Relaxed surfaces of BeGeN2 (Pna21)

Miller indices refer to the conventional cell with roughly a = 5.1 Å, b = 5.9 Å, c = 4.8 Å. A slab's termination, or an adsorbate's site, needn't be the most stable one. Unless it was free, the lattice is the bulk crystal's, which may come from another functional.

A (010) slab (8 Be, 8 Ge and 16 N atoms), relaxed in r2SCAN+rVV10:
32
Lattice="4.8299 0 0 0 5.1356 0 0 0 24.3092" pbc="T T F"
N 1.826 3.077 6.995
N 4.092 4.781 7.035
Ge 0.067 3.245 7.186
Be 2.523 4.572 7.205
N 1.751 0.368 8.405
Be 4.815 0.43 8.393
Ge 2.404 2.084 8.428
N 4.265 2.086 8.482
N 4.273 4.667 9.901
N 1.765 2.925 9.988
Be 0.001 2.973 9.962
Ge 2.408 4.657 9.951
Ge 4.822 0.45 11.412
Be 2.408 2.143 11.412
N 4.176 2.178 11.365
N 1.856 0.447 11.463
N 1.856 3.014 12.846
Ge 4.822 3.018 12.897
Be 2.408 4.711 12.898
N 4.176 4.746 12.944
Be 0.001 0.405 14.348
N 1.765 0.357 14.321
Ge 2.408 2.089 14.358
N 4.273 2.099 14.408
N 4.265 4.653 15.827
N 1.751 2.936 15.904
Be 4.815 2.997 15.916
Ge 2.404 4.652 15.881
Ge 0.067 0.678 17.123
Be 2.523 2.005 17.105
N 1.826 0.509 17.314
N 4.092 2.213 17.274

A (100) slab (8 Be, 8 Ge and 16 N atoms), relaxed in r2SCAN+rVV10:
32
Lattice="4.8299 0 0 0 5.8957 0 0 0 22.5297" pbc="T T F"
N 4.253 2.161 7.019
Ge 2.508 2.188 7.15
N 4.102 5.248 7.057
Be 2.554 5.167 7.271
Be 4.797 0.685 7.703
N 1.729 0.67 7.769
N 1.816 3.735 7.783
Ge 4.774 3.773 7.756
Ge 2.422 0.731 9.556
N 4.27 0.791 9.559
N 4.187 3.623 9.585
Be 2.444 3.675 9.623
Be 4.826 2.215 10.364
N 1.765 2.258 10.358
N 1.853 5.101 10.418
Ge 4.812 5.144 10.419
Ge 2.397 2.196 12.111
N 4.268 2.153 12.112
Be 2.411 5.163 12.165
N 4.18 5.206 12.172
Be 0.029 0.727 12.906
N 1.772 0.675 12.944
Ge 0.007 3.679 12.974
N 1.855 3.739 12.97
N 4.231 0.787 14.746
Ge 2.359 0.825 14.774
Be 2.382 3.633 14.826
N 4.144 3.618 14.76
Be 0.139 2.219 15.258
Ge 0.093 5.136 15.38
N 1.687 2.3 15.472
N 1.838 5.109 15.51

A (120) slab (16 Be, 16 Ge and 32 N atoms), relaxed in r2SCAN+rVV10:
64
Lattice="4.8299 0 0 0 11.843 0 0 0 22.555" pbc="T T F"
N 1.684 10.345 7.004
N 1.844 1.548 7.053
N 1.864 4.47 7.132
N 1.678 7.33 7.068
Ge 0.144 4.545 7.183
Ge 0.109 1.519 7.274
Be 0.128 7.442 7.267
Be 0.111 10.332 7.284
Be 2.386 5.996 7.695
Ge 2.364 8.806 7.748
Be 2.389 3.028 7.764
N 4.126 3.017 7.826
N 4.144 6.036 7.811
N 4.245 8.91 7.798
Ge 2.374 11.786 7.795
N 4.237 11.79 7.817
N 1.753 2.971 9.521
Be 0.021 0.004 9.63
Be 0.021 2.997 9.642
N 1.845 6.012 9.594
Ge 4.828 5.994 9.606
Ge 0.007 8.939 9.599
N 1.863 8.93 9.634
N 1.767 11.809 9.592
Ge 2.411 1.484 10.397
N 4.283 1.514 10.355
N 4.263 4.419 10.425
Ge 2.395 4.463 10.397
Be 2.392 7.465 10.415
Be 2.405 10.39 10.41
N 4.177 10.475 10.395
N 4.156 7.458 10.479
Be 4.82 4.491 12.145
N 1.741 7.423 12.076
Be 4.807 7.416 12.14
N 1.848 10.462 12.13
N 1.868 1.524 12.2
Ge 4.826 1.554 12.158
N 1.762 4.405 12.16
Ge 4.81 10.418 12.158
Be 2.436 0.041 12.913
Be 2.436 3.034 12.925
N 4.278 5.951 12.921
Ge 2.413 8.887 12.949
N 4.168 0.067 13.034
N 4.182 3.071 12.963
Ge 2.422 5.942 12.956
N 4.26 8.868 12.961
N 1.711 0.02 14.729
N 1.822 3.091 14.738
N 1.729 8.845 14.744
Be 4.804 0.01 14.791
Ge 4.789 3.095 14.76
N 1.83 5.971 14.757
Ge 4.779 6.075 14.807
Be 4.801 8.885 14.86
Ge 2.524 1.519 15.281
Be 2.526 4.549 15.271
Be 2.543 7.439 15.288
Ge 2.559 10.336 15.372
N 4.279 10.411 15.423
N 4.259 1.49 15.502
N 4.093 7.55 15.487
N 4.099 4.536 15.551

A (110) slab (12 Be, 12 Ge and 24 N atoms), relaxed in r2SCAN+rVV10 with the first 19 atoms held:
48
Lattice="4.8299 0 0 0 7.8188 0 0 0 24.9534" pbc="T T F"
N 4.179 4.795 10.259
N 1.764 1.382 10.828
Be 4.827 1.441 10.822
Be 2.412 7.606 11.17
N 4.179 7.665 11.164
N 1.764 4.252 11.734
Be 4.827 4.238 11.792
Ge 2.411 2.55 12.101
N 4.276 2.589 12.072
N 1.861 7.102 12.764
Ge 4.826 7.068 12.799
N 4.276 5.318 13.1
Ge 2.411 5.352 13.065
N 1.861 2.012 13.793
Ge 4.826 2.051 13.764
N 4.179 0.349 14.131
Be 2.412 0.363 14.073
N 1.764 4.755 14.701
Be 4.827 4.814 14.695
N 1.668 5.779 7.088
Be 0.075 5.801 7.203
N 4.093 4.416 7.365
Be 2.499 4.477 7.519
N 1.684 0.889 7.923
Ge 2.378 7.042 8.135
Be 0.107 0.797 8.209
N 4.252 7.096 8.19
Ge 4.817 3.697 8.836
N 1.848 3.717 8.908
Ge 2.403 1.978 9.155
N 4.261 1.951 9.226
Ge 0.004 6.48 9.884
N 1.867 6.472 9.935
Be 2.415 4.832 10.181
Be 2.433 3.19 14.966
N 4.183 3.221 15.057
N 1.717 7.605 15.647
Be 4.795 7.6 15.669
Ge 2.4 5.903 15.999
N 4.25 5.989 15.967
Ge 2.513 0.977 16.72
N 1.818 2.635 16.743
Ge 4.789 2.646 16.748
N 4.256 0.883 16.916
N 1.79 5.275 17.599
Be 2.509 3.826 17.724
Ge 4.813 5.419 17.709
N 4.083 3.746 18.002

A (210) slab (20 Be, 20 Ge and 40 N atoms), relaxed in r2SCAN+rVV10 with the first 32 atoms held:
80
Lattice="4.8299 0 0 0 12.8613 0 0 0 25.3587" pbc="T T F"
Be 2.412 2.235 10.529
N 4.179 2.293 10.541
N 1.764 3.859 10.684
Be 4.827 3.917 10.696
Be 2.412 7.316 11.117
N 4.179 7.285 11.168
N 1.861 8.972 11.346
Ge 4.826 9.018 11.331
N 4.276 12.334 11.682
Ge 2.411 12.377 11.658
Ge 4.826 1.231 11.921
N 1.861 1.274 11.898
Ge 2.411 4.59 12.249
N 4.276 4.636 12.233
N 1.764 6.323 12.411
Be 4.827 6.292 12.463
Be 2.412 9.691 12.883
N 4.179 9.749 12.896
N 1.764 11.315 13.038
Be 4.827 11.373 13.05
Be 2.412 1.91 13.471
N 4.179 1.88 13.522
N 1.861 3.567 13.7
Ge 4.826 3.613 13.685
N 4.276 6.928 14.036
Ge 2.411 6.971 14.013
N 1.861 8.73 14.252
Ge 4.826 8.687 14.275
Ge 2.411 12.045 14.603
N 4.276 12.092 14.588
N 1.764 0.918 14.766
Be 4.827 0.887 14.817
Ge 2.413 10.24 6.877
N 4.22 10.261 7
N 1.836 12.016 7.21
Ge 0.095 11.816 7.423
N 4.233 2.649 7.584
Ge 2.47 2.685 7.732
N 1.661 4.262 7.745
Be 0.07 4.117 8.006
N 4.098 7.712 8.192
N 1.734 9.225 8.313
Be 4.814 9.172 8.255
Be 2.544 7.753 8.442
Be 2.403 12.68 8.734
N 4.14 12.709 8.785
N 1.829 1.466 8.924
Ge 4.8 1.55 8.966
N 4.254 4.898 9.316
Ge 2.399 4.971 9.313
N 1.831 6.689 9.533
Ge 4.787 6.707 9.479
Ge 2.417 9.999 9.892
N 4.273 10.075 9.891
N 1.753 11.737 10.046
Be 0 11.669 10.175
Be 2.414 4.303 15.244
N 4.188 4.341 15.251
Be 0.032 5.944 15.348
N 1.78 5.916 15.408
N 4.156 9.321 15.871
Be 2.398 9.374 15.925
N 1.844 11.009 16.04
Ge 4.809 11.05 16.112
N 4.253 1.526 16.404
Ge 2.384 1.508 16.457
Ge 4.818 3.241 16.646
N 1.843 3.301 16.619
Be 0.115 8.285 16.915
Ge 2.356 6.799 17.026
N 4.226 6.766 17.03
N 1.68 8.426 17.081
Be 2.487 11.896 17.393
Be 0.084 0.375 17.512
N 4.086 11.858 17.532
N 1.679 0.41 17.68
Be 2.493 4.137 17.909
N 4.078 3.967 18.182
Ge 0.063 5.549 18.188
N 1.816 5.575 18.333

A (320) slab (28 Be, 28 Ge and 56 N atoms), relaxed in r2SCAN+rVV10 with the first 64 atoms held:
112
Lattice="4.8299 0 0 0 20.4532 0 0 0 24.3972" pbc="T T F"
Ge 2.411 5.55 9.946
Ge 2.411 10.659 9.949
N 4.276 10.703 9.928
N 1.764 12.399 9.911
N 4.179 0.436 10.045
Be 2.412 0.461 9.991
N 1.861 2.133 10.028
Ge 4.826 2.177 10.007
N 4.276 5.51 9.974
N 1.861 7.325 9.982
Ge 4.826 7.285 10.01
Be 4.827 12.375 9.965
Be 2.412 15.799 9.992
N 4.179 15.859 9.997
N 1.764 17.43 9.959
Be 4.827 17.489 9.964
N 1.764 4.654 11.439
Be 4.827 4.714 11.445
Ge 2.411 13.228 11.427
Ge 2.411 18.336 11.429
N 4.276 18.38 11.409
N 1.764 20.077 11.391
Be 4.827 20.052 11.445
Be 2.412 3.023 11.472
N 4.179 3.083 11.478
Be 2.412 8.138 11.471
N 4.179 8.113 11.526
N 1.861 9.81 11.508
Ge 4.826 9.854 11.487
N 4.276 13.188 11.455
N 1.861 15.002 11.462
Ge 4.826 14.963 11.49
N 4.276 0.412 12.935
Ge 2.411 0.452 12.907
N 1.861 2.227 12.943
Ge 2.411 5.56 12.91
N 4.276 5.604 12.889
N 1.764 7.301 12.871
Be 4.827 7.276 12.926
N 1.764 12.331 12.919
Be 4.827 12.391 12.925
Ge 4.826 2.187 12.971
Be 2.412 10.701 12.953
N 4.179 10.76 12.958
Be 2.412 15.815 12.952
N 4.179 15.791 13.006
N 1.861 17.487 12.989
Ge 4.826 17.531 12.968
Be 2.412 3.04 14.432
Ge 4.826 4.756 14.448
Ge 2.411 8.129 14.387
N 4.276 8.089 14.415
N 1.861 9.904 14.423
Ge 2.411 13.238 14.39
N 4.276 13.282 14.369
N 1.764 14.978 14.352
Be 4.827 14.954 14.406
Be 2.412 18.378 14.433
N 4.179 18.438 14.438
N 1.764 20.009 14.4
Be 4.827 20.068 14.405
N 4.179 3.015 14.487
N 1.861 4.712 14.469
Ge 4.826 9.864 14.451
N 4.237 15.842 7.049
N 1.665 17.459 7.009
N 4.093 0.617 7.102
N 1.666 2.026 7.102
Be 0.075 2.01 7.231
Ge 2.486 15.895 7.188
Be 2.509 0.676 7.278
Be 0.079 17.327 7.3
Ge 2.377 3.05 8.378
Ge 2.404 18.37 8.447
Ge 4.802 20.115 8.422
N 4.253 3.094 8.456
N 1.696 4.728 8.515
N 1.822 14.823 8.495
Ge 4.776 14.783 8.494
N 4.258 18.307 8.482
N 1.838 20.093 8.495
N 4.129 8.253 8.649
N 1.712 9.7 8.604
Be 0.113 9.646 8.718
N 4.117 13.165 8.666
Be 0.118 4.581 8.751
Be 2.523 8.319 8.764
Be 2.555 13.314 8.767
Be 0.173 7.202 15.615
Be 2.508 10.819 15.649
Ge 2.549 15.933 15.661
N 1.726 7.257 15.816
Ge 0.07 12.289 15.778
N 4.291 15.782 15.834
Ge 2.414 0.417 15.911
N 4.258 0.53 15.885
Be 4.81 2.123 15.862
N 1.722 2.175 15.883
Be 2.396 5.798 15.927
N 4.099 10.709 15.947
N 1.842 12.335 15.902
N 4.157 5.743 15.953
N 1.837 17.545 15.988
Ge 4.802 17.582 16.015
Ge 2.479 3.193 17.145
Be 2.535 18.531 17.203
Ge 0.068 4.732 17.254
N 1.785 19.948 17.333
N 4.23 3.066 17.385
N 1.826 4.839 17.429
N 4.102 18.383 17.454
Ge 4.798 20.136 17.613

A (320) slab (28 Be, 28 Ge and 56 N atoms), relaxed in r2SCAN+rVV10 with the first 64 atoms held:
112
Lattice="4.8299 0 0 0 20.4532 0 0 0 24.3972" pbc="T T F"
Ge 2.411 5.55 9.946
Ge 2.411 10.659 9.949
N 4.276 10.703 9.928
N 1.764 12.399 9.911
N 4.179 0.436 10.045
Be 2.412 0.461 9.991
N 1.861 2.133 10.028
Ge 4.826 2.177 10.007
N 4.276 5.51 9.974
N 1.861 7.325 9.982
Ge 4.826 7.285 10.01
Be 4.827 12.375 9.965
Be 2.412 15.799 9.992
N 4.179 15.859 9.997
N 1.764 17.43 9.959
Be 4.827 17.489 9.964
N 1.764 4.654 11.439
Be 4.827 4.714 11.445
Ge 2.411 13.228 11.427
Ge 2.411 18.336 11.429
N 4.276 18.38 11.409
N 1.764 20.077 11.391
Be 4.827 20.052 11.445
Be 2.412 3.023 11.472
N 4.179 3.083 11.478
Be 2.412 8.138 11.471
N 4.179 8.113 11.526
N 1.861 9.81 11.508
Ge 4.826 9.854 11.487
N 4.276 13.188 11.455
N 1.861 15.002 11.462
Ge 4.826 14.963 11.49
N 4.276 0.412 12.935
Ge 2.411 0.452 12.907
N 1.861 2.227 12.943
Ge 2.411 5.56 12.91
N 4.276 5.604 12.889
N 1.764 7.301 12.871
Be 4.827 7.276 12.926
N 1.764 12.331 12.919
Be 4.827 12.391 12.925
Ge 4.826 2.187 12.971
Be 2.412 10.701 12.953
N 4.179 10.76 12.958
Be 2.412 15.815 12.952
N 4.179 15.791 13.006
N 1.861 17.487 12.989
Ge 4.826 17.531 12.968
Be 2.412 3.04 14.432
Ge 4.826 4.756 14.448
Ge 2.411 8.129 14.387
N 4.276 8.089 14.415
N 1.861 9.904 14.423
Ge 2.411 13.238 14.39
N 4.276 13.282 14.369
N 1.764 14.978 14.352
Be 4.827 14.954 14.406
Be 2.412 18.378 14.433
N 4.179 18.438 14.438
N 1.764 20.009 14.4
Be 4.827 20.068 14.405
N 4.179 3.015 14.487
N 1.861 4.712 14.469
Ge 4.826 9.864 14.451
N 4.238 15.842 7.049
N 1.665 17.459 7.009
N 4.094 0.614 7.098
N 1.668 2.026 7.101
Be 0.074 2.01 7.229
Ge 2.486 15.894 7.187
Be 2.508 0.674 7.275
Be 0.08 17.326 7.3
Ge 2.377 3.051 8.382
Ge 2.404 18.37 8.446
Ge 4.801 20.115 8.425
N 4.253 3.092 8.453
N 1.697 4.728 8.512
N 1.823 14.823 8.496
Ge 4.776 14.781 8.494
N 4.258 18.308 8.482
N 1.838 20.094 8.493
N 1.71 9.7 8.604
N 4.127 8.257 8.65
Be 0.112 9.651 8.717
N 4.118 13.164 8.664
Be 0.118 4.581 8.752
Be 2.521 8.318 8.765
Be 2.555 13.314 8.767
Be 0.171 7.188 15.614
Be 2.506 10.816 15.651
Ge 2.546 15.928 15.662
N 1.726 7.269 15.815
Ge 0.072 12.285 15.775
N 4.289 15.78 15.838
Ge 2.407 0.443 15.902
N 4.257 0.536 15.887
N 1.725 2.181 15.876
Be 4.811 2.164 15.882
N 4.163 5.737 15.933
Be 2.404 5.807 15.941
N 4.097 10.712 15.948
N 1.843 12.339 15.904
N 1.836 17.542 15.991
Ge 4.801 17.575 16.008
Ge 2.494 3.226 17.122
Be 2.529 18.533 17.197
N 4.242 3.075 17.341
N 1.789 19.956 17.33
Ge 0.035 4.811 17.362
N 1.826 4.851 17.384
N 4.099 18.387 17.448
Ge 4.809 20.122 17.544

A (110) slab (24 Be, 24 Ge and 48 N atoms), relaxed in r2SCAN+rVV10:
96
Lattice="4.8299 0 0 0 15.6376 0 0 0 25.8646" pbc="T T F"
N 1.673 13.61 6.985
Be 0.097 13.56 7.142
N 4.096 12.173 7.272
Be 2.519 12.324 7.431
N 1.681 0.874 7.882
N 1.664 8.682 7.905
Be 0.112 0.738 8.148
Ge 2.368 14.805 8.076
N 4.238 7.092 8.244
Be 0.074 8.631 8.192
N 4.244 14.896 8.175
Ge 2.475 7.188 8.38
Ge 4.797 11.554 8.765
N 1.836 11.55 8.867
N 1.849 3.717 8.977
Ge 2.375 1.934 9.121
N 4.235 1.937 9.147
Ge 0.109 3.579 9.173
N 4.259 9.771 9.204
Ge 2.407 9.865 9.158
N 1.838 6.406 9.903
Ge 4.813 6.479 9.885
Ge 0.003 14.282 9.862
N 1.867 14.296 9.912
Be 2.396 4.783 10.202
N 4.146 4.791 10.247
N 4.183 12.589 10.249
Be 2.418 12.665 10.178
N 1.767 1.389 10.826
N 1.774 9.204 10.82
Be 0.004 9.293 10.815
Be 0.024 1.38 10.888
Be 2.407 15.393 11.138
N 4.183 7.648 11.163
Be 2.427 7.656 11.199
N 4.183 15.478 11.151
N 1.765 12.08 11.736
N 1.764 4.253 11.751
Be 4.828 12.073 11.754
Be 0.015 4.214 11.857
Ge 2.415 2.524 12.103
N 4.285 2.588 12.071
Ge 2.416 10.399 12.081
N 4.281 10.396 12.064
Ge 0.002 7.073 12.796
N 1.867 7.101 12.76
N 1.862 14.928 12.769
Ge 4.829 14.873 12.793
Ge 2.417 5.347 13.069
N 4.282 5.319 13.104
N 4.277 13.13 13.095
Ge 2.414 13.184 13.072
Ge 0.001 2.021 13.784
N 1.866 2.024 13.8
N 1.87 9.832 13.793
Ge 0 9.896 13.761
Be 2.43 8.206 14.008
Be 2.413 0.347 14.11
N 4.18 0.34 14.128
N 4.179 8.168 14.113
Be 0.012 4.764 14.666
N 1.768 4.772 14.702
N 1.768 12.58 14.713
Be 4.822 12.665 14.727
N 4.189 3.216 15.044
Be 2.439 11.04 14.976
N 4.182 11.031 15.039
Be 2.419 3.127 15.05
N 1.731 7.629 15.618
N 1.768 15.468 15.616
Be 4.811 7.637 15.663
Be 0.003 15.393 15.686
Ge 2.398 5.941 15.979
N 4.253 6.014 15.961
Ge 2.418 13.776 16.003
N 4.282 13.762 15.953
N 1.844 2.649 16.66
Ge 4.822 2.555 16.707
Ge 2.524 8.841 16.691
N 1.82 10.483 16.718
Ge 4.79 10.486 16.743
N 4.264 8.703 16.887
N 4.251 0.87 16.997
Ge 2.382 0.867 17.1
Ge 0.06 5.232 17.485
N 1.823 5.328 17.621
Be 2.489 3.789 17.673
Be 2.527 11.682 17.717
N 1.829 13.162 17.69
Ge 4.783 13.253 17.789
N 4.079 3.738 17.959
N 4.096 11.546 17.983
Be 0.104 0.096 18.433
N 1.681 0.247 18.592
Be 2.512 14.497 18.722
N 4.088 14.448 18.879

A (210) slab (40 Be, 40 Ge and 80 N atoms), relaxed in r2SCAN+rVV10:
160
Lattice="4.8299 0 0 0 25.7226 0 0 0 25.9339" pbc="T T F"
N 4.243 23.12 6.935
Ge 2.453 23.14 6.972
N 1.836 24.874 7.18
Ge 0.089 24.691 7.396
N 4.242 2.667 7.576
N 4.228 15.469 7.595
Ge 2.479 2.709 7.733
N 1.67 4.28 7.748
Ge 2.476 15.496 7.748
N 1.664 17.084 7.749
Be 0.08 4.138 8.007
Be 0.078 16.903 8.023
N 4.104 7.788 8.217
N 4.104 20.58 8.189
Be 4.812 22.027 8.259
N 1.736 22.077 8.289
Be 2.521 7.867 8.419
N 1.673 9.228 8.409
Be 2.551 20.584 8.439
Be 0.077 9.17 8.539
Be 2.409 25.566 8.735
N 4.145 25.58 8.753
N 1.834 1.469 8.897
N 4.091 12.623 8.879
Ge 4.767 14.245 8.91
N 1.806 14.285 8.903
Ge 4.811 1.568 8.95
Be 2.53 12.772 9.048
N 4.266 4.918 9.317
Ge 2.413 5.009 9.305
N 4.259 17.744 9.308
Ge 2.404 17.798 9.29
Ge 4.799 19.528 9.447
N 1.844 6.709 9.544
Ge 4.802 6.739 9.461
N 1.839 19.533 9.521
Ge 2.393 10.025 9.828
N 4.258 10.056 9.909
Ge 2.422 22.863 9.887
N 4.277 22.934 9.86
Be 4.812 11.684 10.034
N 1.76 24.602 10.028
N 1.737 11.745 10.099
Be 0.009 24.529 10.158
N 4.191 2.294 10.525
N 4.193 15.139 10.521
Be 2.441 2.278 10.59
Be 2.447 15.113 10.597
Be 0.008 3.95 10.702
N 1.779 3.874 10.675
Be 0 16.749 10.7
N 1.774 16.718 10.681
Be 2.427 7.366 11.134
N 4.185 20.118 11.14
Be 2.422 20.155 11.12
N 4.192 7.277 11.183
Ge 0.001 9.029 11.333
N 1.854 21.826 11.294
Ge 4.813 21.844 11.298
N 1.868 9.003 11.388
N 4.278 25.211 11.641
Ge 2.413 12.364 11.696
Ge 2.415 25.236 11.658
N 4.267 12.326 11.758
Ge 0.007 1.232 11.921
N 1.869 1.282 11.865
N 1.861 14.136 11.907
Ge 4.82 14.086 11.911
N 4.287 4.631 12.232
N 4.282 17.487 12.226
Ge 2.422 4.602 12.253
Ge 2.418 17.454 12.252
Be 0.009 6.302 12.427
N 1.773 6.325 12.423
Be 0.004 19.146 12.436
N 1.771 19.182 12.403
N 4.174 22.61 12.846
Be 2.412 9.706 12.881
N 4.178 9.746 12.928
Be 2.414 22.551 12.863
N 1.763 24.179 13.006
N 1.759 11.316 13.088
Be 4.829 11.374 13.071
Be 4.827 24.219 13.053
Be 2.424 1.9 13.507
N 4.188 1.877 13.51
N 4.186 14.744 13.53
Be 2.419 14.779 13.498
Ge 0.007 3.601 13.681
N 1.872 3.572 13.702
N 1.867 16.438 13.708
Ge 0.003 16.472 13.682
Ge 2.422 6.971 14.013
Ge 2.405 19.839 14.023
N 4.276 19.789 14.027
N 4.284 6.92 14.069
N 1.852 21.599 14.176
Ge 4.828 21.561 14.237
Ge 0 8.689 14.276
N 1.863 8.714 14.293
N 4.283 24.922 14.546
Ge 2.398 12.081 14.635
N 4.269 12.099 14.64
Ge 2.416 24.896 14.601
Be 0.012 0.837 14.8
N 1.777 0.925 14.75
Be 0.007 13.77 14.813
N 1.77 13.808 14.794
Be 2.423 4.253 15.232
Be 2.415 17.176 15.234
N 4.194 4.329 15.259
Be 0.026 5.925 15.344
N 4.189 17.208 15.253
Be 0.032 18.812 15.336
N 1.776 5.909 15.408
N 1.778 18.786 15.413
Be 2.424 9.396 15.776
N 4.152 22.18 15.835
N 4.175 9.323 15.906
Be 2.397 22.241 15.9
Ge 0.007 11.062 16.047
N 1.843 23.869 16.025
N 1.862 10.991 16.074
Ge 4.808 23.901 16.106
N 4.259 1.494 16.39
N 4.254 14.392 16.413
Ge 2.387 1.463 16.472
Ge 2.384 14.397 16.487
Ge 4.828 3.193 16.629
N 1.851 3.285 16.617
Ge 4.819 16.127 16.644
N 1.844 16.181 16.626
Be 0.115 21.153 16.886
Ge 2.396 6.635 16.983
N 4.249 6.734 17.037
N 4.221 19.64 17.03
Ge 2.352 19.68 17.024
N 1.676 21.303 17.055
N 1.73 8.345 17.181
Be 4.824 8.359 17.199
Be 2.492 24.756 17.395
Be 0.106 0.336 17.515
Be 0.136 13.341 17.495
N 4.088 24.697 17.524
N 4.151 11.848 17.645
N 1.689 0.414 17.717
Be 2.397 11.898 17.675
N 1.689 13.345 17.745
Be 2.495 4.065 17.927
Be 2.493 17.022 17.911
N 4.085 3.923 18.186
Ge 0.064 5.494 18.201
N 4.079 16.841 18.185
Ge 0.061 18.429 18.186
N 1.814 18.456 18.339
N 1.827 5.536 18.358
Ge 2.504 9.234 18.538
N 4.251 9.051 18.754
Ge 0.038 10.785 18.962
N 1.828 10.805 18.998
